Relaxed surfaces of AlSb (Pm-3n)

Miller indices refer to the conventional cell with roughly a = 7.6 Å. A slab's termination, or an adsorbate's site, needn't be the most stable one. Unless it was free, the lattice is the bulk crystal's, which may come from another functional.

A (111) slab (18 Al and 18 Sb atoms), relaxed in r2SCAN:
36
Lattice="10.7589 0 0 5.3794 9.3175 0 0 0 25.2607" pbc="T T F"
Sb 11.993 2.475 6.981
Sb 6.906 7.011 6.981
Sb 13.378 9.149 6.981
Al 2.152 0.121 7.692
Al 9.578 1.804 7.692
Al 4.408 7.393 7.692
Al 6.751 0.649 9.245
Al 2.566 3.146 9.245
Al 6.821 5.522 9.245
Sb 4.02 0.872 9.41
Sb 7.993 3.046 9.41
Sb 4.125 5.4 9.41
Sb 12.063 3.891 11.491
Sb 8.097 6.242 11.491
Sb 12.116 8.502 11.491
Al 9.373 3.879 11.578
Al 13.472 6.178 11.578
Al 9.431 8.578 11.578
Al 8.046 0.034 13.683
Al 1.386 2.333 13.683
Al 6.707 6.951 13.683
Sb 9.454 2.32 13.769
Sb 14.781 7.027 13.769
Sb 8.041 9.287 13.769
Sb 6.634 0.812 15.851
Sb 2.765 3.166 15.851
Sb 6.738 5.34 15.851
Al 3.938 0.69 16.016
Al 8.193 3.066 16.016
Al 4.008 5.562 16.016
Al 11.94 4.408 17.569
Al 8.606 6.091 17.569
Al 11.73 8.136 17.569
Sb 9.525 3.737 18.28
Sb 13.519 6.38 18.28
Sb 9.233 8.518 18.28

A (211) slab (24 Al and 24 Sb atoms), relaxed in r2SCAN:
48
Lattice="10.7589 0 0 0 13.1769 0 0 0 25.1504" pbc="T T F"
Sb 6.91 5.58 7
Sb 3.849 12.168 7
Sb 8.145 1.123 7.653
Sb 2.614 7.711 7.653
Al 4.43 5.866 7.822
Al 6.329 12.455 7.822
Al 3.073 1.011 8.416
Al 7.686 7.599 8.416
Al 6.893 3.347 8.621
Al 3.866 9.935 8.621
Sb 4.19 3.38 8.837
Sb 6.569 9.969 8.837
Al 9.306 1.059 10.08
Al 1.453 7.648 10.08
Sb 1.294 1.137 10.341
Sb 9.465 7.726 10.341
Sb 8.138 3.306 11.001
Sb 2.621 9.894 11.001
Al 2.707 3.285 11.099
Al 8.051 9.874 11.099
Sb 1.368 5.515 11.72
Sb 9.391 12.103 11.72
Al 9.442 5.491 11.863
Al 1.317 12.079 11.863
Al 6.697 3.294 13.287
Al 4.062 9.882 13.287
Sb 4.011 3.27 13.43
Sb 6.748 9.858 13.43
Al 2.672 5.499 14.051
Sb 8 5.479 14.149
Sb 2.759 12.067 14.149
Al 8.087 12.088 14.051
Sb 6.674 1.059 14.809
Sb 4.085 7.647 14.809
Al 3.927 1.137 15.07
Al 6.832 7.725 15.07
Sb 1.189 5.404 16.313
Sb 9.57 11.993 16.313
Al 9.245 5.438 16.529
Al 1.514 12.026 16.529
Al 8.452 1.185 16.734
Al 2.307 7.774 16.734
Al 0.949 2.918 17.328
Al 9.809 9.507 17.328
Sb 2.766 1.073 17.498
Sb 7.993 7.662 17.498
Sb 9.228 3.205 18.15
Sb 1.531 9.793 18.15

A (221) slab (30 Al and 30 Sb atoms), relaxed in r2SCAN:
60
Lattice="10.7589 0 0 5.3794 16.1383 0 0 0 26.9595" pbc="T T F"
Sb 1.21 3.257 7.021
Sb 7.99 0.624 7.67
Al 9.567 2.716 7.832
Sb 4.047 6.779 8.144
Sb 6.905 14.763 8.243
Al 2.134 1.158 8.279
Al 15.164 15.273 8.841
Al 2.696 4.549 8.948
Al 6.424 6.427 9.058
Sb 8.008 4.314 9.297
Sb 12.086 10.309 9.365
Al 6.74 1.964 9.661
Sb 4.032 2.314 9.71
Al 2.704 8.069 10.15
Al 9.694 10.071 10.287
Sb 8.057 7.971 10.496
Al 6.817 13.966 10.826
Sb 12.107 5.834 10.889
Sb 14.885 13.82 11.035
Al 9.432 5.746 11.094
Al 13.311 11.577 11.414
Sb 8.055 11.648 11.634
Sb 4.021 9.41 12.106
Sb 6.726 1.26 12.23
Al 4.049 1.366 12.239
Al 6.701 9.426 12.32
Sb 8.065 15.262 12.809
Al 13.48 15.196 12.894
Sb 12.028 12.99 13.329
Al 12.164 4.909 13.419
Al 9.354 13.023 13.54
Sb 9.49 4.941 13.631
Al 8.037 2.735 14.066
Sb 2.694 2.67 14.151
Al 4.058 8.505 14.64
Al 1.33 0.427 14.721
Sb 9.412 0.533 14.73
Sb 6.738 8.521 14.853
Sb 2.704 6.284 15.326
Al 8.207 6.354 15.546
Sb 6.632 4.111 15.924
Al 12.086 12.185 15.865
Al 3.942 3.966 16.134
Sb 9.41 12.097 16.071
Sb 13.461 9.961 16.463
Al 11.824 7.86 16.673
Al 8.055 9.863 16.809
Sb 6.726 15.617 17.249
Al 14.778 15.968 17.298
Sb 9.431 7.622 17.595
Sb 13.51 13.618 17.662
Al 4.335 11.504 17.901
Al 8.063 13.382 18.011
Al 6.354 2.658 18.118
Al 3.246 0.635 18.68
Sb 3.854 3.168 18.717
Sb 6.712 11.153 18.816
Al 11.951 15.216 19.127
Sb 8.148 1.169 19.289
Sb 9.549 14.674 19.939

A (110) slab (12 Al and 12 Sb atoms), relaxed in r2SCAN:
24
Lattice="7.6077 0 0 0 10.7589 0 0 0 22.3492" pbc="T T F"
Sb 0 6.704 6.859
Sb 3.804 9.434 6.859
Al 3.804 1.054 7.827
Al 0 4.325 7.827
Al 1.902 8.069 8.282
Al 5.706 8.069 8.282
Sb 1.902 2.69 8.729
Sb 5.706 2.69 8.729
Sb 3.804 6.707 9.655
Sb 0 9.431 9.655
Al 0 1.324 10.023
Al 3.804 4.056 10.023
Al 3.804 6.703 12.326
Al 0 9.435 12.326
Sb 0 1.328 12.694
Sb 3.804 4.052 12.694
Sb 1.902 8.069 13.621
Sb 5.706 8.069 13.621
Al 1.902 2.69 14.068
Al 5.706 2.69 14.068
Al 0 6.434 14.522
Al 3.804 9.705 14.522
Sb 3.804 1.325 15.49
Sb 0 4.055 15.49
